Relaxed structures: F-43m CdSe(111)A on R-3m B(10-11)

4 cells of CdSe(111)A on 3 of B(10-11), with [1-10] along [2-31-1]; the film is strained by +1.9% and −1.9% in the plane and +0.0% along its normal. The learned potential PET-MAD placed the film on the substrate, for up to three pairs of terminations. DFT then relaxed up to 6 Å on each side of the interface, with the rest of the substrate held and the rest of the film rigid, and the same atoms of each slab alone.

The interface (144 B, 28 Cd and 28 Se atoms), relaxed in r2SCAN+rVV10:
200
Lattice="-7.344 -4.4025 0 7.344 -4.4025 0 0 0 51.84" pbc="T T F"
B -2.446 -6.132 6.722
B 2.45 -6.132 6.722
B -4.895 -3.325 6.674
B 0.001 -3.325 6.674
B 4.897 -3.325 6.674
B 0.002 -1.73 6.722
B -0.899 -6.924 7.111
B 0.896 -6.925 7.11
B -3.347 -2.522 7.111
B -1.552 -2.523 7.11
B 1.549 -2.522 7.111
B 3.344 -2.523 7.11
B -3.322 -5.492 8.035
B -1.572 -5.492 8.037
B 1.574 -5.492 8.035
B 3.324 -5.492 8.037
B -5.786 -3.996 7.969
B -4.008 -3.996 7.971
B -0.89 -3.996 7.969
B 0.888 -3.996 7.971
B 4.006 -3.996 7.969
B 5.784 -3.996 7.971
B -0.874 -1.09 8.035
B 0.876 -1.09 8.037
B -1.005 -6.967 8.902
B 1.007 -6.967 8.901
B -3.453 -2.564 8.902
B -1.441 -2.565 8.901
B 1.443 -2.564 8.902
B 3.455 -2.565 8.901
B -4.896 -3.492 9.386
B 0 -3.492 9.386
B 4.896 -3.492 9.386
B -2.448 -6.112 9.472
B 2.448 -6.112 9.472
B 0 -1.71 9.472
B 0.001 -6.441 10.508
B -2.447 -2.038 10.508
B 2.449 -2.038 10.508
B -4.896 -4.636 10.601
B 0 -4.636 10.601
B 4.896 -4.636 10.601
B -3.453 -5.583 11.085
B -1.443 -5.583 11.085
B 1.443 -5.583 11.085
B 3.453 -5.583 11.085
B -1.005 -1.181 11.085
B 1.005 -1.181 11.085
B -0.871 -7.053 11.931
B 0.871 -7.053 11.931
B -3.319 -2.65 11.931
B -1.577 -2.65 11.931
B 1.577 -2.65 11.931
B 3.319 -2.65 11.931
B -5.767 -4.156 12.011
B -4.025 -4.156 12.011
B -0.871 -4.156 12.011
B 0.871 -4.156 12.011
B 4.025 -4.156 12.011
B 5.767 -4.156 12.011
B -3.453 -5.625 12.858
B -1.443 -5.625 12.858
B 1.443 -5.625 12.858
B 3.453 -5.625 12.858
B -1.005 -1.223 12.858
B 1.005 -1.223 12.858
B 0 -6.568 13.36
B -2.448 -2.166 13.36
B 2.448 -2.166 13.36
B -4.896 -4.781 13.452
B 0 -4.781 13.452
B 4.896 -4.781 13.452
B -2.448 -5.066 14.507
B 2.448 -5.066 14.507
B 0 -0.664 14.507
B 0 -7.682 14.598
B -2.448 -3.279 14.598
B 2.448 -3.279 14.598
B -5.901 -4.222 15.1
B -3.891 -4.222 15.1
B -1.005 -4.222 15.1
B 1.005 -4.222 15.1
B 3.891 -4.222 15.1
B 5.901 -4.222 15.1
B -3.319 -5.691 15.947
B -1.577 -5.691 15.947
B 1.577 -5.691 15.947
B 3.319 -5.691 15.947
B -0.871 -1.289 15.947
B 0.871 -1.289 15.947
B -0.871 -7.197 16.027
B 0.871 -7.197 16.027
B -3.319 -2.795 16.027
B -1.577 -2.795 16.027
B 1.577 -2.795 16.027
B 3.319 -2.795 16.027
B -5.901 -4.264 16.874
B -3.891 -4.264 16.874
B -1.005 -4.264 16.874
B 1.005 -4.264 16.874
B 3.891 -4.264 16.874
B 5.901 -4.264 16.874
B -2.444 -5.208 17.375
B 2.454 -5.202 17.36
B -0.011 -0.803 17.379
B 0 -7.826 17.469
B -2.446 -3.424 17.468
B 2.447 -3.41 17.468
B -4.868 -3.717 18.519
B -0.027 -3.697 18.507
B 4.885 -3.721 18.548
B -2.443 -6.314 18.62
B 2.466 -6.333 18.574
B -0.022 -1.901 18.635
B 1.01 -7.301 19.027
B -1.035 -7.299 19.123
B -3.45 -2.84 19.133
B 1.427 -2.848 19.052
B 3.473 -2.841 19.111
B -1.444 -2.872 19.158
B 1.522 -5.844 19.903
B 0.886 -4.324 19.86
B -1.564 -5.848 20.047
B 3.27 -5.794 20.034
B -0.837 -4.355 19.995
B 5.736 -4.353 20.048
B -5.766 -4.33 19.963
B -4.036 -4.29 20.021
B 3.997 -4.297 20.004
B -3.319 -5.805 20.056
B -0.858 -1.458 20.122
B 0.896 -1.449 20.051
B 0.878 -7.308 20.778
B 1.59 -2.919 20.814
B -0.963 -7.313 20.881
B -1.443 -2.945 20.914
B 3.356 -2.862 20.877
B -3.465 -2.834 20.892
B 2.247 -6.335 21.378
B 0.193 -3.885 21.357
B -4.975 -3.664 21.393
B -2.446 -6.405 21.46
B 4.827 -3.737 21.454
B 0.107 -2.158 21.498
Se 1.121 -5.203 22.827
Cd -2.494 -2.716 23.122
Cd -0.092 -7.718 23.306
Se -2.274 -5.465 23.319
Cd -4.792 -4.778 23.326
Se 4.596 -4.451 23.398
Se 0.27 -1.722 23.508
Cd 2.06 -3.624 24.884
Cd -5.26 -3.361 25.712
Cd -1.658 -1.498 26.003
Cd -1.941 -5.836 26.056
Se -4.497 -5.884 26.516
Se -0.433 -3.738 26.549
Se -0.492 -7.984 26.562
Se 3.136 -5.545 26.58
Cd -0.698 -8.022 29.199
Cd -4.369 -5.821 29.199
Cd 2.974 -5.821 29.199
Cd -0.698 -3.619 29.199
Se 0.488 -5.82 30.083
Se -3.184 -3.619 30.083
Se 4.16 -3.619 30.083
Se 0.488 -1.418 30.083
Cd 0.526 -5.821 32.729
Cd -3.146 -3.619 32.729
Cd 4.198 -3.619 32.729
Cd 0.526 -1.418 32.729
Se -1.96 -5.82 33.612
Se -5.632 -3.619 33.612
Se 1.712 -3.619 33.612
Se -1.96 -1.418 33.612
Cd -1.922 -5.821 36.258
Cd -5.593 -3.619 36.258
Cd 1.75 -3.619 36.258
Cd -1.922 -1.418 36.258
Se -0.736 -8.022 37.142
Se -4.408 -5.82 37.142
Se 2.936 -5.82 37.142
Se -0.736 -3.619 37.142
Cd -0.698 -8.022 39.788
Cd -4.369 -5.821 39.788
Cd 2.974 -5.821 39.788
Cd -0.698 -3.619 39.788
Se 0.48 -5.817 40.603
Se 4.145 -3.62 40.605
Se 0.48 -1.422 40.607
Se -3.187 -3.621 40.804
Cd 0.514 -5.659 43.229
Cd 3.864 -3.625 43.216
Cd 0.501 -1.598 43.226
Cd -3.176 -3.64 43.522
Se -5.786 -3.628 44.146
Se -2.007 -5.952 44.233
Se -2.024 -1.31 44.234
Se 1.583 -3.622 44.414
Cd -0.796 -8.043 45.242

The strained slab of F-43m CdSe(111)A alone (28 Cd and 28 Se atoms), relaxed in r2SCAN+rVV10:
56
Lattice="-7.344 -4.4025 0 7.344 -4.4025 0 0 0 35.84" pbc="T T F"
Cd -0.531 -8.274 6.794
Cd -4.471 -5.909 6.801
Se -1.797 -5.904 6.822
Se 1.989 -3.903 6.787
Se -5.339 -3.506 6.787
Cd -0.547 -3.527 6.792
Se -2.111 -1.492 6.784
Cd -5.474 -3.657 9.424
Cd 1.861 -3.74 9.424
Cd -1.899 -1.495 9.421
Cd -1.827 -5.903 9.502
Se -0.636 -8.124 10.343
Se -4.34 -5.902 10.345
Se -0.644 -3.676 10.342
Se 3.011 -5.898 10.407
Cd -0.692 -8.107 13.002
Cd -4.364 -5.905 13.002
Cd 2.98 -5.905 13.002
Cd -0.692 -3.704 13.002
Se 0.494 -5.905 13.886
Se -3.178 -3.704 13.886
Se 4.166 -3.704 13.886
Se 0.494 -1.503 13.886
Cd 0.532 -5.905 16.532
Cd -3.14 -3.704 16.532
Cd 4.204 -3.704 16.532
Cd 0.532 -1.503 16.532
Se -1.954 -5.905 17.416
Se -5.626 -3.704 17.416
Se 1.718 -3.704 17.416
Se -1.954 -1.503 17.416
Cd -1.916 -5.905 20.062
Cd -5.588 -3.704 20.062
Cd 1.756 -3.704 20.062
Cd -1.916 -1.503 20.062
Se -0.73 -8.106 20.945
Se -4.402 -5.905 20.945
Se 2.942 -5.905 20.945
Se -0.73 -3.704 20.945
Cd -0.692 -8.107 23.591
Cd -4.364 -5.905 23.591
Cd 2.98 -5.905 23.591
Cd -0.692 -3.704 23.591
Se 0.486 -5.902 24.407
Se 4.151 -3.705 24.409
Se 0.486 -1.507 24.41
Se -3.181 -3.706 24.607
Cd 0.519 -5.743 27.032
Cd 3.87 -3.71 27.02
Cd 0.506 -1.682 27.029
Cd -3.17 -3.724 27.325
Se -5.78 -3.713 27.95
Se -2.001 -6.037 28.037
Se -2.018 -1.395 28.038
Se 1.589 -3.707 28.217
Cd -0.79 -8.127 29.046

The interface (144 B, 28 Cd and 28 Se atoms), relaxed in r2SCAN+rVV10:
200
Lattice="-7.344 -4.4025 0 7.344 -4.4025 0 0 0 53.76" pbc="T T F"
B -4.895 -3.325 7.012
B 0.001 -3.325 7.012
B 4.897 -3.325 7.012
B -2.446 -6.132 7.06
B 2.45 -6.132 7.06
B 0.002 -1.73 7.06
B -0.899 -6.924 7.449
B 0.896 -6.925 7.448
B -3.347 -2.522 7.449
B -1.552 -2.523 7.448
B 1.549 -2.522 7.449
B 3.344 -2.523 7.448
B -5.786 -3.996 8.307
B -4.008 -3.996 8.308
B -0.89 -3.996 8.307
B 0.888 -3.996 8.308
B 4.006 -3.996 8.307
B 5.784 -3.996 8.308
B -3.322 -5.492 8.373
B -1.572 -5.492 8.374
B 1.574 -5.492 8.373
B 3.324 -5.492 8.374
B -0.874 -1.09 8.373
B 0.876 -1.09 8.374
B -1.005 -6.967 9.24
B 1.007 -6.967 9.239
B -3.453 -2.564 9.24
B -1.441 -2.565 9.239
B 1.443 -2.564 9.24
B 3.455 -2.565 9.239
B -4.896 -3.492 9.724
B 0 -3.492 9.724
B 4.896 -3.492 9.724
B -2.448 -6.112 9.81
B 2.448 -6.112 9.81
B 0 -1.71 9.81
B 0.001 -6.441 10.846
B -2.447 -2.038 10.846
B 2.449 -2.038 10.846
B -4.896 -4.636 10.939
B 0 -4.636 10.939
B 4.896 -4.636 10.939
B -3.453 -5.583 11.422
B -1.443 -5.583 11.422
B 1.443 -5.583 11.422
B 3.453 -5.583 11.422
B -1.005 -1.181 11.422
B 1.005 -1.181 11.422
B -0.871 -7.053 12.269
B 0.871 -7.053 12.269
B -5.767 -4.156 12.349
B -4.025 -4.156 12.349
B -0.871 -4.156 12.349
B 0.871 -4.156 12.349
B 4.025 -4.156 12.349
B 5.767 -4.156 12.349
B -3.319 -2.65 12.269
B -1.577 -2.65 12.269
B 1.577 -2.65 12.269
B 3.319 -2.65 12.269
B -3.453 -5.625 13.196
B -1.443 -5.625 13.196
B 1.443 -5.625 13.196
B 3.453 -5.625 13.196
B -1.005 -1.223 13.196
B 1.005 -1.223 13.196
B 0 -6.568 13.698
B -2.448 -2.166 13.698
B 2.448 -2.166 13.698
B -4.896 -4.781 13.79
B 0 -4.781 13.79
B 4.896 -4.781 13.79
B -2.448 -5.066 14.845
B 2.448 -5.066 14.845
B 0 -0.664 14.845
B 0 -7.682 14.936
B -2.448 -3.279 14.936
B 2.448 -3.279 14.936
B -5.901 -4.222 15.438
B -3.891 -4.222 15.438
B -1.005 -4.222 15.438
B 1.005 -4.222 15.438
B 3.891 -4.222 15.438
B 5.901 -4.222 15.438
B -3.319 -5.691 16.285
B -1.577 -5.691 16.285
B 1.577 -5.691 16.285
B 3.319 -5.691 16.285
B -0.871 -1.289 16.285
B 0.871 -1.289 16.285
B -0.871 -7.197 16.365
B 0.871 -7.197 16.365
B -3.319 -2.795 16.365
B -1.577 -2.795 16.365
B 1.577 -2.795 16.365
B 3.319 -2.795 16.365
B -5.901 -4.264 17.212
B -3.891 -4.264 17.212
B -1.005 -4.264 17.212
B 1.005 -4.264 17.212
B 3.891 -4.264 17.212
B 5.901 -4.264 17.212
B -2.449 -5.206 17.719
B 2.457 -5.206 17.704
B -0.01 -0.798 17.705
B 0.003 -7.82 17.805
B -2.447 -3.424 17.812
B 2.445 -3.413 17.803
B 4.885 -3.705 18.843
B 2.481 -6.348 18.926
B -4.861 -3.728 18.875
B -0.028 -3.698 18.855
B -0.019 -1.914 18.929
B -2.45 -6.307 18.974
B -1.023 -7.274 19.411
B 1.027 -7.302 19.368
B 1.441 -2.847 19.372
B 3.474 -2.84 19.446
B -3.457 -2.862 19.505
B -1.462 -2.881 19.482
B 1.534 -5.85 20.245
B 0.89 -4.318 20.208
B -5.764 -4.321 20.323
B 4.011 -4.321 20.301
B 5.768 -4.339 20.295
B 0.901 -1.441 20.334
B -3.31 -5.813 20.439
B -1.554 -5.844 20.397
B 3.285 -5.822 20.394
B -4.036 -4.297 20.417
B -0.845 -4.333 20.351
B -0.88 -1.455 20.39
B 0.86 -7.313 21.132
B 1.611 -2.908 21.144
B -0.898 -7.309 21.186
B 3.372 -2.877 21.231
B -3.4 -2.854 21.302
B -1.56 -2.926 21.285
B 4.907 -3.617 21.543
B 0.055 -2.234 21.579
B 2.23 -6.33 21.752
B 0.205 -3.903 21.753
B -4.983 -3.661 21.78
B -2.4 -6.418 21.882
Se 1.068 -5.203 23.091
Cd -1.888 -5.883 24.031
Cd -5.401 -4.136 24.087
Cd 1.98 -3.894 25.187
Se -0.491 -8.113 25.3
Cd -1.734 -1.539 25.266
Se -4.193 -6.056 25.52
Se 3.076 -6.296 25.569
Se -0.705 -3.892 25.572
Cd -0.634 -8.284 28
Cd -4.329 -6.087 28.156
Cd 3.015 -6.12 28.187
Cd -0.665 -3.917 28.196
Se 0.529 -6.105 29.017
Se -3.143 -3.904 29.017
Se 4.201 -3.904 29.017
Se 0.529 -1.703 29.017
Cd 0.567 -6.106 31.663
Cd -3.105 -3.904 31.663
Cd 4.239 -3.904 31.663
Cd 0.567 -1.703 31.663
Se -1.919 -6.105 32.547
Se -5.591 -3.904 32.547
Se 1.753 -3.904 32.547
Se -1.919 -1.703 32.547
Cd -1.881 -6.106 35.193
Cd -5.553 -3.904 35.193
Cd 1.791 -3.904 35.193
Cd -1.881 -1.703 35.193
Se -0.695 -8.307 36.076
Se -4.367 -6.105 36.076
Se 2.977 -6.105 36.076
Se -0.695 -3.904 36.076
Cd -0.657 -8.307 38.722
Cd -4.329 -6.106 38.722
Cd 3.015 -6.106 38.722
Cd -0.657 -3.904 38.722
Se 0.529 -6.105 39.606
Se -3.143 -3.904 39.606
Se 4.201 -3.904 39.606
Se 0.529 -1.703 39.606
Cd 0.491 -1.706 42.24
Cd 0.475 -6.108 42.256
Cd -3.17 -3.923 42.254
Cd 4.174 -3.896 42.254
Se -2.001 -6.111 43.105
Se -5.664 -3.899 43.148
Se 1.681 -3.916 43.144
Se -2.01 -1.708 43.142
Cd -5.95 -4.36 45.727
Cd 1.386 -3.459 45.725
Cd -1.565 -1.706 45.748
Cd -2.03 -6.111 45.76
Se -0.878 -8.271 46.814
Se -4.45 -6.114 46.843
Se -0.885 -3.949 46.821

The strained slab of F-43m CdSe(111)A alone (28 Cd and 28 Se atoms), relaxed in r2SCAN+rVV10:
56
Lattice="-7.344 -4.4025 0 7.344 -4.4025 0 0 0 38.4" pbc="T T F"
Se 4.296 -4.019 7.18
Cd 2.08 -4.02 8.742
Cd -1.928 -6.473 8.753
Cd -1.93 -1.567 8.751
Se -0.626 -4.02 9.372
Cd -5.418 -4.021 9.822
Se -0.597 -8.423 10.005
Se 3.073 -6.187 10.001
Se 3.075 -1.854 10.002
Cd -0.659 -4.022 12.203
Cd 3.025 -6.22 12.618
Cd 6.699 -4.022 12.619
Cd 3.025 -1.824 12.619
Se 0.535 -6.223 13.393
Se -3.136 -4.022 13.393
Se 4.207 -4.022 13.393
Se 0.536 -1.821 13.393
Cd 0.574 -6.224 16.039
Cd -3.098 -4.022 16.039
Cd 4.246 -4.022 16.039
Cd 0.574 -1.821 16.039
Se -1.913 -6.223 16.923
Se -5.585 -4.022 16.923
Se 1.76 -4.022 16.923
Se -1.912 -1.821 16.923
Cd -1.874 -6.224 19.569
Cd -5.546 -4.022 19.569
Cd 1.798 -4.022 19.569
Cd -1.874 -1.821 19.569
Se 2.983 -6.223 20.453
Se -0.689 -4.022 20.453
Se 6.656 -4.022 20.453
Se 2.983 -1.821 20.453
Cd 3.022 -6.224 23.099
Cd -0.65 -4.022 23.099
Cd 6.694 -4.022 23.099
Cd 3.022 -1.821 23.099
Se 0.535 -6.223 23.982
Se -3.136 -4.022 23.982
Se 4.207 -4.022 23.982
Se 0.536 -1.821 23.982
Cd 0.482 -6.226 26.632
Cd -3.164 -4.042 26.631
Cd 4.181 -4.014 26.63
Cd 0.498 -1.824 26.616
Se -1.994 -6.229 27.481
Se -5.657 -4.017 27.524
Se 1.687 -4.034 27.521
Se -2.004 -1.826 27.518
Cd -2.023 -6.229 30.136
Cd -5.943 -4.478 30.103
Cd 1.393 -3.578 30.102
Cd -1.558 -1.824 30.124
Se -0.878 -4.067 31.197
Se 6.473 -3.986 31.19
Se 2.901 -1.829 31.219
